Relaxed structures from a DFT study of interstitial H near the interface of amorphous Al2O3 on amorphous InGa3Zn2O8

They can include metastable forms and reference structures, such as a clean host or a free molecule. Learned potentials proposed many of the starting structures, and made any amorphous part.

A periodic cell (Al52Ga30HIn10O158Zn20, charge -1), relaxed in r2SCAN:
271
Lattice="11 0 0 0 11 0 0 0 25.3497" pbc="T T T"
H 3.258 6.033 0.016
Ga 8.395 3.874 0.235
O 7.861 9.357 0.238
O 0.238 9.913 0.284
In 2.665 4.119 0.584
Zn 7.587 0.319 0.716
Zn 3.568 0.709 0.662
O 5.646 7.111 0.746
Ga 3.397 7.342 0.91
Ga 9.569 9.068 0.946
Ga 5.681 5.175 1.103
O 5.974 3.141 1.222
O 8.945 5.451 1.151
In 10.96 6.189 1.217
O 1.486 7.749 1.157
O 2.919 2.289 1.641
O 9.069 2.81 1.61
Zn 0.037 2.874 1.649
O 3.283 10.148 1.75
O 0.4 0.966 1.775
O 3.993 4.988 1.923
Zn 1.44 9.716 1.894
O 8.99 10.556 2.144
O 6.284 0.317 2.172
O 0.817 4.499 2.336
O 9.863 7.772 2.331
Ga 6.08 2.053 2.644
O 3.942 7.795 2.693
Zn 8.28 6.355 2.808
O 6.302 5.537 2.882
Ga 10.304 0.39 3.144
O 7.279 8.031 3.115
Zn 8.756 3.662 3.266
Ga 5.644 7.278 3.263
Ga 2.821 2.02 3.428
Ga 3.849 9.911 3.457
In 7.29 10.021 3.491
O 0.366 9.82 3.596
Zn 4.688 4.571 3.71
O 4.666 2.493 3.846
O 7.333 2.437 3.938
O 0.981 6.736 3.892
Ga 10.712 8.059 3.959
Ga 1.288 4.84 4.097
O 2.841 0.372 4.156
O 10.04 1.829 4.31
O 8.85 5.204 4.338
Zn 2.849 7.136 4.259
O 5.407 9.824 4.415
O 1.778 2.976 4.566
O 3.125 5.233 4.784
O 2.949 8.922 4.997
O 8.64 10.681 4.966
O 5.139 7.249 5.104
Zn 1.581 10.335 5.114
Ga 8.332 1.526 5.228
Ga 5.485 2.485 5.543
O 5.913 4.277 5.556
O 10.045 8.003 5.644
Zn 10.727 2.914 5.849
O 0.534 4.7 5.846
Ga 4.606 8.856 5.95
O 6.657 1.193 6.135
In 7.819 4.979 6.182
Zn 4.803 5.824 6.309
O 8.782 2.865 6.514
In 2.461 3.877 6.524
Zn 10.741 6.323 6.587
O 4.06 2.448 6.739
In 9.129 9.572 6.705
O 0.56 10.288 6.699
O 4.526 10.449 6.99
O 7.089 9.18 7.215
O 0.97 2.452 7.441
Ga 6.302 10.826 7.355
O 9.174 5.752 7.485
O 1.33 7.037 7.496
O 6.296 6.025 7.602
Zn 1.532 0.588 7.731
O 3.678 5.093 7.75
O 4.204 8.054 7.769
Ga 0.858 8.734 7.773
O 8.864 0.26 8.093
Ga 4.446 1.92 8.448
In 8.027 2.22 8.473
O 10.119 8.842 8.48
O 6.12 1.15 8.708
Zn 2.9 6.703 8.691
In 6.175 7.82 8.744
Ga 3.862 9.779 8.668
O 3.144 0.739 8.887
Ga 5.415 4.842 8.884
O 2.028 9.529 8.901
O 7.102 4.003 9.043
Ga 0.362 2.734 9.198
Zn 8.754 5.133 9.238
O 9.645 3.23 9.535
O 5.472 9.683 9.646
O 0.24 0.885 9.736
O 4.5 3.293 9.662
O 1.602 3.954 9.825
Ga 9.583 10.944 9.8
O 4.857 6.306 9.947
Ga 9.499 7.904 9.921
O 7.772 7.324 9.971
Zn 1.902 0.04 10.348
O 10.044 6.226 10.391
Zn 6.291 0.227 10.558
O 8.199 1.011 10.576
O 2.108 6.921 10.623
Ga 3.08 3.347 10.813
O 9.789 9.476 10.993
In 0.738 5.394 11.188
O 2.989 9.81 11.316
O 2.452 1.748 11.504
In 9.156 2.603 11.668
Zn 7.846 6.309 11.719
Ga 4.437 6.37 11.745
Ga 2.197 8.293 11.883
O 3.535 4.675 12.035
O 5.316 1.023 12.054
O 10.994 3.536 12.07
O 8.187 4.456 12.13
O 6.082 6.893 12.41
Zn 3.664 0.179 12.508
O 10.284 1.05 12.807
Ga 1.058 1.547 12.763
Ga 9.855 9.116 12.846
O 3.504 7.482 12.965
O 8.511 7.833 12.968
O 0.635 8.344 12.99
O 0.666 5.658 13.293
Ga 6.186 1.863 13.398
O 1.962 0.059 13.489
Ga 6.748 8.235 13.531
O 8.03 2.112 13.619
O 5.985 3.673 13.676
Al 0.162 4.072 13.844
Zn 4.105 4.134 13.76
Al 7.826 4.095 13.822
O 6.584 10.032 13.772
O 1.379 2.787 14.027
Al 0.723 7.08 14.271
O 9.716 10.025 14.443
Ga 9.451 0.944 14.573
O 9.536 4.034 14.584
O 7.502 5.613 14.785
Al 3.764 7.517 14.799
O 4.212 5.714 15.004
O 5.526 1.361 15.114
O 5.78 7.62 15.088
O 3.407 9.316 15.089
Al 2.038 10.485 15.126
O 2.115 6.838 15.269
O 10.357 7.293 15.332
Al 6.493 10.844 15.307
O 3.319 3.442 15.509
Al 5.885 5.797 15.619
Al 8.794 6.5 15.711
Al 1.515 2.524 15.802
O 0.849 4.314 15.837
Al 2.551 5.152 15.847
O 8.082 0.381 15.908
O 10.568 1.919 15.87
O 2.335 0.965 16.035
Al 9.98 9.005 15.953
O 0.716 9.668 16.027
O 8.293 8.219 16.084
Al 4.825 2.705 16.16
Al 9.852 3.58 16.37
O 5.853 4.135 16.478
O 5.777 9.809 16.515
Al 6.625 8.219 16.74
Al 4.111 9.366 16.738
O 8.153 2.886 16.948
O 9.042 5.198 16.922
O 4.113 7.655 17.024
O 6.731 6.38 17.176
Al 7.373 4.438 17.363
Al 8.039 1.225 17.471
O 2.651 5.314 17.596
O 2.959 10.213 17.642
O 4.39 1.96 17.66
O 1.635 2.596 17.753
Al 1.211 9.642 17.76
Al 2.765 1.043 17.907
Al 2.939 6.984 18.149
O 10.267 9.138 18.083
O 10.408 3.491 18.182
O 1.48 7.973 18.22
O 6.615 0.632 18.328
Al 1.29 4.353 18.356
O 9.451 0.841 18.467
Al 0.013 1.828 18.519
O 6.933 8.549 18.466
O 0.987 0.241 18.557
O 0.212 5.745 18.581
Al 7.333 6.844 18.936
Al 10.839 7.451 18.947
Al 9.554 5.073 18.955
O 7.601 4.795 19.085
O 9.083 6.883 19.076
Al 5.216 1.575 19.214
Al 9.54 10.271 19.327
Al 6.457 10.072 19.392
O 4.793 9.369 19.624
O 3.47 0.958 19.669
O 3.538 6.803 19.779
O 6.036 2.93 20.137
O 1.982 4.263 20.079
O 6.036 6.45 20.085
O 0.575 1.932 20.229
O 8.051 10.116 20.215
Al 1.085 0.18 20.457
Al 6.218 4.715 20.547
O 5.784 0.477 20.617
Al 4.982 7.848 20.628
O 2.186 9.761 20.569
O 9.876 4.71 20.675
O 0.279 7.507 20.663
O 10.536 10.35 20.743
Al 3.869 10.486 20.678
Al 3.027 5.515 20.85
Al 1.405 3.042 21.261
O 4.449 4.62 21.427
Al 6.643 1.827 21.496
Al 0.131 5.84 21.548
Al 1.804 8.18 21.529
O 6.329 8.629 21.56
O 1.884 6.28 21.946
O 3.67 8.238 21.866
Al 7.686 9.598 21.881
O 8.325 2.368 21.959
O 7.253 4.906 22.044
O 1.101 0.435 22.246
Al 8.947 4.257 22.158
O 2.778 2.471 22.292
O 0.516 4.006 22.402
O 4.007 10.943 22.489
Al 10.696 10.201 22.562
Al 4.21 3.425 22.725
O 9.84 6.059 22.743
O 9.168 9.065 22.688
O 7.177 0.13 22.829
O 5.701 2.48 22.86
O 0.867 8.856 23.007
Al 2.564 0.827 23.053
Al 8.541 1.373 23.439
O 5.075 6.477 23.407
Al 6.621 5.783 23.472
Al 9.311 7.493 23.541
Al 4.265 7.995 23.487
Al 5.463 10.83 23.549
O 10.014 0.451 23.824
O 9.327 3.784 23.925
O 7.65 7.117 24.041
Al 0.107 3.909 24.083
O 5.497 9.165 24.154
O 4.147 3.549 24.488
O 2.951 8.325 24.615
O 2.133 0.517 24.69
Al 5.801 2.623 24.79
O 6.707 4.575 24.831
Al 1.12 8.472 24.768
O 5.167 0.901 24.911
O 7.621 1.903 24.86
O 0.96 5.093 25.042
O 10.334 7.717 24.974
O 0.461 2.517 25.055
Al 6.65 8.174 25.088
Al 0.43 0.735 25.234

A periodic cell (Al52Ga30HIn10O158Zn20, net moment 1 μB), relaxed in r2SCAN:
271
Lattice="11 0 0 0 11 0 0 0 25.3497" pbc="T T T"
Ga 8.35 3.937 0.244
O 7.821 9.38 0.209
O 0.241 9.919 0.28
In 2.472 3.941 0.413
Zn 3.528 0.798 0.562
Zn 7.306 0.256 0.703
O 5.633 7.209 0.769
Ga 9.544 9.12 0.933
Ga 5.511 5.249 0.989
Ga 3.326 7.356 1.044
O 3.654 5.497 1.14
O 5.744 3.183 1.219
O 8.885 5.515 1.164
O 1.441 7.753 1.206
In 10.922 6.208 1.269
O 3.307 10.115 1.479
O 8.984 2.865 1.604
O 0.298 0.983 1.744
O 2.947 2.327 1.662
Zn 10.925 2.876 1.694
H 5.691 8.972 1.659
Zn 1.471 9.767 1.878
O 8.851 10.585 2.146
O 6.004 0.287 2.34
O 0.758 4.48 2.335
O 9.807 7.835 2.355
Ga 5.992 2.126 2.652
O 5.928 5.55 2.831
Zn 8.249 6.393 2.805
O 3.832 7.888 2.8
Ga 4.276 10.194 3
Ga 10.21 0.385 3.145
Zn 8.728 3.655 3.304
O 7.232 7.938 3.337
Ga 2.812 2.033 3.446
Ga 5.524 7.337 3.376
O 0.374 9.861 3.536
In 7.293 9.966 3.585
O 0.975 6.739 3.841
O 3.011 0.277 3.922
O 7.297 2.419 3.885
O 4.617 2.568 3.891
Ga 10.739 8.089 3.95
Zn 4.736 4.601 3.957
Ga 1.252 4.826 4.086
O 9.983 1.892 4.252
O 8.714 5.23 4.315
Zn 2.788 7.203 4.405
O 5.327 9.674 4.397
O 1.721 2.892 4.586
O 3.057 5.188 4.7
O 8.717 10.69 4.912
Zn 1.683 10.436 4.953
Ga 8.306 1.533 5.221
O 4.889 7.237 5.163
Ga 5.46 2.45 5.598
O 5.9 4.254 5.628
O 2.602 8.784 5.624
O 10.209 8.03 5.684
O 0.512 4.693 5.824
Zn 10.724 2.877 5.858
O 6.625 1.102 6.016
Ga 4.483 8.896 6.025
In 7.822 4.984 6.228
Zn 4.806 5.867 6.447
O 8.743 2.899 6.473
O 0.558 10.382 6.516
In 2.431 3.874 6.559
Zn 10.771 6.31 6.68
In 9.255 9.604 6.708
O 4.026 2.427 6.755
O 4.611 10.471 7.027
Ga 1.352 8.745 7.175
O 7.179 9.157 7.187
O 0.972 2.439 7.431
Ga 6.421 10.814 7.384
O 9.18 5.771 7.502
O 6.335 6.022 7.626
O 1.312 7.006 7.605
Zn 1.506 0.533 7.776
O 3.653 5.088 7.771
O 8.805 0.352 7.941
O 4.263 8.064 7.859
Ga 4.477 1.925 8.469
In 8.079 2.26 8.494
O 10.06 9.123 8.603
O 2.067 9.622 8.627
O 6.171 1.199 8.662
Ga 3.923 9.838 8.73
Zn 2.931 6.717 8.753
In 6.26 7.841 8.763
O 3.199 0.765 8.973
Ga 5.479 4.842 8.955
O 7.16 4.032 9.091
Ga 0.388 2.734 9.199
Zn 8.798 5.191 9.289
O 9.682 3.258 9.523
O 0.25 0.862 9.649
O 5.572 9.719 9.646
Ga 9.635 10.797 9.617
O 4.549 3.304 9.679
O 1.656 3.942 9.794
Ga 9.585 7.948 9.925
O 4.906 6.309 9.958
O 7.86 7.27 9.967
Zn 1.864 0.041 10.327
O 10.174 6.268 10.325
Zn 6.395 0.25 10.548
O 8.291 0.949 10.487
O 2.235 6.911 10.681
Ga 3.111 3.334 10.815
O 9.824 9.471 11.069
In 0.815 5.402 11.157
O 2.97 9.791 11.211
O 2.462 1.753 11.529
In 9.171 2.538 11.633
Zn 7.847 6.302 11.742
Ga 4.409 6.388 11.741
Ga 2.208 8.31 11.93
O 5.349 1.02 12.012
O 0.017 3.515 11.966
O 3.522 4.677 12.037
O 8.258 4.446 12.127
Zn 3.69 0.168 12.421
O 6.077 6.893 12.399
Ga 1.104 1.544 12.817
O 10.321 1.087 12.858
Ga 9.855 9.085 12.876
O 3.527 7.512 12.993
O 8.516 7.793 13.012
O 0.663 8.326 13.028
O 0.646 5.633 13.283
Ga 6.188 1.858 13.38
O 2.015 0.04 13.469
Ga 6.747 8.225 13.528
O 8.037 2.1 13.591
O 6 3.671 13.638
Al 0.075 4.039 13.679
Zn 4.126 4.144 13.755
Al 7.842 4.074 13.806
O 6.584 10.024 13.757
O 1.306 2.841 14.075
Al 0.73 7.042 14.286
O 9.729 10.013 14.461
Ga 9.464 0.932 14.592
O 9.565 4.012 14.589
O 7.519 5.585 14.781
Al 3.774 7.503 14.826
O 4.232 5.703 15.011
O 5.527 1.355 15.091
O 5.793 7.609 15.089
O 3.409 9.302 15.095
Al 2.048 10.469 15.117
O 2.124 6.789 15.274
O 10.369 7.271 15.345
Al 6.495 10.838 15.288
O 3.323 3.428 15.494
Al 5.904 5.781 15.612
Al 8.8 6.488 15.709
Al 1.487 2.51 15.843
O 8.078 0.379 15.899
O 10.571 1.896 15.911
Al 2.588 5.125 15.882
O 2.33 0.952 16.023
Al 9.991 8.985 15.967
O 0.732 9.65 16.026
Al 4.826 2.69 16.148
O 0.89 4.281 16.115
O 8.301 8.204 16.087
Al 9.879 3.572 16.388
O 5.862 4.115 16.463
O 5.786 9.81 16.507
Al 6.629 8.211 16.726
Al 4.119 9.372 16.731
O 8.161 2.872 16.946
O 9.045 5.183 16.923
O 4.122 7.661 17.019
O 6.734 6.367 17.172
Al 7.378 4.419 17.353
Al 8.044 1.213 17.466
O 4.397 1.946 17.649
O 2.719 5.314 17.626
O 2.973 10.208 17.654
O 1.635 2.528 17.796
Al 1.223 9.625 17.754
Al 2.771 1.03 17.909
O 10.26 9.111 18.07
O 10.389 3.464 18.212
Al 1.254 4.349 18.22
Al 2.959 6.988 18.155
O 1.49 7.964 18.231
O 6.617 0.625 18.331
O 9.438 0.806 18.476
Al 0.006 1.799 18.528
O 6.925 8.543 18.455
O 0.972 0.195 18.58
O 0.199 5.743 18.563
Al 9.551 5.062 18.947
Al 7.329 6.838 18.923
Al 10.836 7.439 18.938
O 7.586 4.781 19.079
O 9.074 6.872 19.086
Al 5.22 1.567 19.206
Al 9.528 10.232 19.324
Al 6.459 10.07 19.366
O 3.488 0.948 19.664
O 4.815 9.357 19.669
O 3.538 6.82 19.795
O 1.932 4.26 20.032
O 6.035 2.922 20.136
O 6.04 6.45 20.09
O 0.533 1.884 20.248
O 8.034 10.071 20.223
Al 1.052 0.137 20.46
Al 6.222 4.71 20.517
O 5.796 0.472 20.63
O 2.194 9.747 20.598
O 9.851 4.71 20.677
O 0.271 7.5 20.663
Al 4.982 7.834 20.654
Al 3.866 10.489 20.672
Al 2.998 5.487 20.795
O 10.513 10.293 20.754
Al 1.356 3.054 21.208
O 4.435 4.615 21.396
Al 6.637 1.831 21.487
Al 0.116 5.835 21.524
Al 1.808 8.146 21.53
O 6.323 8.567 21.649
O 1.873 6.241 21.926
O 3.664 8.193 21.909
Al 7.677 9.567 21.887
O 8.311 2.345 22
O 7.248 4.879 22.037
Al 8.939 4.211 22.145
O 2.739 2.46 22.222
O 1.057 0.391 22.255
O 0.469 3.975 22.396
O 3.98 10.953 22.491
Al 10.689 10.171 22.576
Al 4.181 3.394 22.658
O 9.163 9.059 22.721
O 9.866 6.044 22.773
O 7.169 0.088 22.866
O 5.68 2.463 22.855
Al 2.522 0.84 23.003
O 0.876 8.822 23.037
Al 8.487 1.346 23.489
Al 6.629 5.757 23.453
O 5.057 6.384 23.512
Al 9.307 7.476 23.548
Al 4.242 7.895 23.514
Al 5.439 10.794 23.519
O 10.003 0.484 23.871
O 9.284 3.799 23.954
O 7.638 7.101 24.038
Al 0.051 4 24.07
O 5.413 9.139 24.155
O 4.061 3.456 24.43
O 2.088 0.599 24.654
O 2.907 7.996 24.657
Al 5.758 2.619 24.77
O 6.657 4.57 24.848
Al 1.079 8.4 24.787
O 5.222 0.845 24.938
O 7.555 1.901 24.905
O 0.92 5.205 25.01
O 10.292 7.723 25.006
Al 6.628 8.188 25.039
O 0.525 2.63 25.087
Al 0.383 0.776 25.211

A periodic cell (Al52Ga30HIn10O158Zn20, charge -1), relaxed in r2SCAN:
271
Lattice="11 0 0 0 11 0 0 0 25.3497" pbc="T T T"
Ga 8.363 3.916 0.229
O 7.854 9.374 0.203
O 0.26 9.939 0.271
In 2.436 4.015 0.426
Zn 3.54 1.094 0.462
H 3.499 9.652 0.462
Zn 7.436 0.264 0.742
O 5.817 7.162 0.904
Ga 5.553 5.237 0.982
Ga 9.556 9.114 0.968
O 3.683 5.53 1.13
O 8.854 5.508 1.13
Ga 3.194 7.303 1.084
O 5.726 3.126 1.206
In 10.874 6.181 1.231
O 1.385 7.695 1.162
O 3.329 10.231 1.234
O 9.011 2.844 1.568
O 2.898 2.409 1.671
Zn 10.942 2.859 1.737
O 0.305 0.952 1.754
Zn 1.436 10.195 1.915
O 8.859 10.596 2.137
O 5.96 0.161 2.242
O 0.807 4.489 2.283
O 9.823 7.81 2.362
Ga 5.963 2.018 2.62
O 3.917 8.113 2.657
O 5.923 5.461 2.829
Zn 8.276 6.41 2.817
Ga 4.319 10.104 2.906
Ga 10.158 0.381 3.231
Ga 5.559 7.281 3.172
Zn 8.71 3.61 3.289
O 7.224 7.97 3.288
Ga 2.805 1.997 3.444
O 0.358 9.871 3.548
O 2.851 0.136 3.559
In 7.298 9.977 3.659
O 7.304 2.316 3.809
O 1.097 6.763 3.799
O 4.612 2.436 3.895
Ga 10.814 8.073 3.927
Zn 4.769 4.51 3.982
Ga 1.295 4.833 4.051
O 9.978 1.978 4.213
O 8.709 5.206 4.278
O 5.315 9.812 4.425
Zn 2.863 7.206 4.466
O 1.723 2.856 4.579
O 3.09 5.153 4.676
Zn 1.71 10.412 4.941
O 8.827 10.729 4.883
O 4.875 7.252 5.006
Ga 8.314 1.558 5.226
Ga 5.446 2.384 5.627
O 5.916 4.183 5.62
O 2.667 8.822 5.631
O 10.293 8.025 5.67
Zn 10.732 2.914 5.845
O 0.533 4.718 5.77
O 6.666 1.083 6.03
Ga 4.574 8.931 5.987
In 7.85 4.983 6.208
Zn 4.863 5.921 6.371
O 8.755 2.907 6.482
In 2.45 3.901 6.556
O 0.644 10.393 6.56
O 3.981 2.371 6.743
Zn 10.813 6.311 6.683
In 9.291 9.572 6.695
O 4.69 10.488 7.05
O 7.202 9.111 7.112
Ga 1.426 8.74 7.191
O 0.96 2.494 7.425
Ga 6.53 10.807 7.436
O 9.22 5.766 7.494
O 6.381 6.009 7.56
O 1.39 6.981 7.574
Zn 1.583 0.63 7.691
O 3.739 5.097 7.723
O 4.356 8.039 7.764
O 8.679 0.302 7.947
Ga 4.46 1.889 8.461
In 8.055 2.284 8.497
O 10.072 9.135 8.613
O 6.16 1.202 8.694
Zn 3.003 6.73 8.728
In 6.322 7.815 8.716
O 2.158 9.463 8.716
Ga 3.986 9.802 8.695
O 3.159 0.727 8.937
Ga 5.465 4.83 8.896
O 7.154 4.057 9.125
Ga 0.38 2.729 9.202
Zn 8.816 5.202 9.279
O 9.671 3.255 9.532
O 0.228 0.845 9.63
O 5.614 9.684 9.641
Ga 9.605 10.795 9.62
O 4.531 3.288 9.652
O 1.658 3.942 9.788
O 4.914 6.312 9.906
Ga 9.615 7.939 9.928
O 7.895 7.232 9.959
Zn 1.804 10.897 10.228
O 10.236 6.272 10.313
O 8.282 0.945 10.503
Zn 6.387 0.243 10.557
O 2.338 6.903 10.729
Ga 3.112 3.317 10.8
O 9.817 9.459 11.083
In 0.864 5.402 11.153
O 2.95 9.807 11.261
O 2.452 1.755 11.526
In 9.151 2.546 11.621
Zn 7.795 6.287 11.726
Ga 4.337 6.414 11.676
O 5.338 1.032 12.015
O 0.015 3.503 11.957
O 3.508 4.675 12.022
Ga 2.206 8.325 11.967
O 8.254 4.452 12.154
Zn 3.64 0.23 12.392
O 6.026 6.9 12.367
Ga 1.078 1.563 12.789
O 10.293 1.103 12.87
Ga 9.827 9.064 12.88
O 3.513 7.51 13.026
O 8.484 7.773 13.028
O 0.647 8.319 13.046
O 0.649 5.623 13.29
Ga 6.172 1.865 13.381
O 1.974 0.064 13.479
Ga 6.706 8.217 13.502
O 8.018 2.11 13.622
O 5.983 3.676 13.669
Al 0.051 4.035 13.658
Zn 4.112 4.165 13.738
Al 7.83 4.066 13.823
O 6.574 10.014 13.76
O 1.268 2.84 14.089
Al 0.724 7.03 14.292
O 9.71 10.005 14.463
Ga 9.451 0.931 14.59
O 9.562 4.025 14.607
O 7.503 5.573 14.802
Al 3.757 7.499 14.833
O 4.214 5.698 15.03
O 5.515 1.352 15.098
O 5.779 7.602 15.09
O 3.38 9.301 15.106
Al 2.021 10.473 15.107
O 2.108 6.784 15.299
Al 6.483 10.837 15.282
O 10.361 7.263 15.35
O 3.304 3.423 15.493
Al 5.887 5.776 15.618
Al 8.792 6.481 15.703
Al 1.47 2.505 15.845
O 8.066 0.373 15.904
O 10.554 1.892 15.937
Al 2.583 5.119 15.892
O 2.311 0.944 16.037
Al 9.977 8.979 15.96
O 0.714 9.648 16.032
Al 4.811 2.69 16.139
O 8.292 8.192 16.099
O 0.886 4.277 16.161
Al 9.87 3.573 16.397
O 5.842 4.113 16.481
O 5.771 9.812 16.506
Al 6.612 8.208 16.716
Al 4.102 9.377 16.727
O 9.032 5.187 16.938
O 8.147 2.876 16.954
O 4.117 7.668 17.032
O 6.711 6.366 17.183
Al 7.361 4.423 17.358
Al 8.036 1.214 17.461
O 4.379 1.943 17.643
O 2.72 5.315 17.639
O 2.967 10.202 17.674
O 1.621 2.519 17.809
Al 1.212 9.619 17.753
Al 2.756 1.026 17.905
O 10.248 9.103 18.081
O 10.372 3.461 18.225
Al 1.241 4.348 18.206
Al 2.951 6.991 18.159
O 1.479 7.961 18.236
O 6.605 0.631 18.329
O 6.913 8.55 18.447
O 9.42 0.799 18.486
Al 10.992 1.794 18.526
O 0.958 0.185 18.583
O 0.187 5.742 18.571
Al 9.538 5.063 18.947
Al 7.315 6.845 18.918
Al 10.825 7.439 18.944
O 7.566 4.789 19.086
O 9.06 6.875 19.098
Al 5.201 1.576 19.196
Al 6.45 10.079 19.348
Al 9.511 10.223 19.327
O 3.474 0.949 19.664
O 4.821 9.356 19.696
O 3.521 6.835 19.808
O 1.929 4.26 20.025
O 6.001 2.941 20.122
O 6.031 6.47 20.099
O 0.523 1.873 20.249
O 8.012 10.048 20.227
Al 1.045 0.124 20.454
Al 6.204 4.725 20.513
O 5.783 0.489 20.622
O 2.198 9.734 20.605
O 9.834 4.709 20.678
O 0.266 7.497 20.67
Al 4.967 7.837 20.68
Al 3.863 10.498 20.671
Al 2.981 5.491 20.795
O 10.504 10.284 20.75
Al 1.357 3.046 21.192
O 4.422 4.643 21.415
Al 6.61 1.855 21.47
Al 0.106 5.827 21.527
Al 1.804 8.136 21.543
O 6.285 8.563 21.719
O 1.861 6.236 21.934
Al 7.661 9.553 21.894
O 8.288 2.344 21.973
O 7.224 4.894 22.034
O 3.655 8.163 21.95
Al 8.91 4.218 22.135
O 1.059 0.371 22.247
O 2.745 2.446 22.196
O 0.477 3.97 22.379
O 3.984 10.925 22.493
Al 10.684 10.154 22.569
Al 4.162 3.405 22.666
O 9.158 9.047 22.703
O 5.677 2.503 22.838
O 9.854 6.042 22.769
O 7.162 0.076 22.858
Al 2.526 0.832 22.983
O 0.879 8.813 23.05
Al 8.474 1.337 23.459
Al 6.609 5.753 23.466
Al 9.294 7.474 23.547
Al 5.453 10.773 23.526
O 5.039 6.389 23.62
Al 4.264 7.918 23.553
O 9.993 0.478 23.837
O 9.27 3.788 23.918
Al 0.037 3.986 24.047
O 7.629 7.09 24.026
O 5.426 9.141 24.244
O 4.025 3.453 24.435
O 2.075 0.643 24.636
O 2.958 8.164 24.739
Al 5.782 2.63 24.751
O 6.649 4.523 24.823
Al 1.044 8.428 24.818
O 5.192 0.882 24.871
O 7.563 1.882 24.885
O 0.902 5.218 24.951
O 10.27 7.744 24.999
O 0.474 2.629 25.086
Al 6.67 8.161 25.099
Al 0.351 0.798 25.168
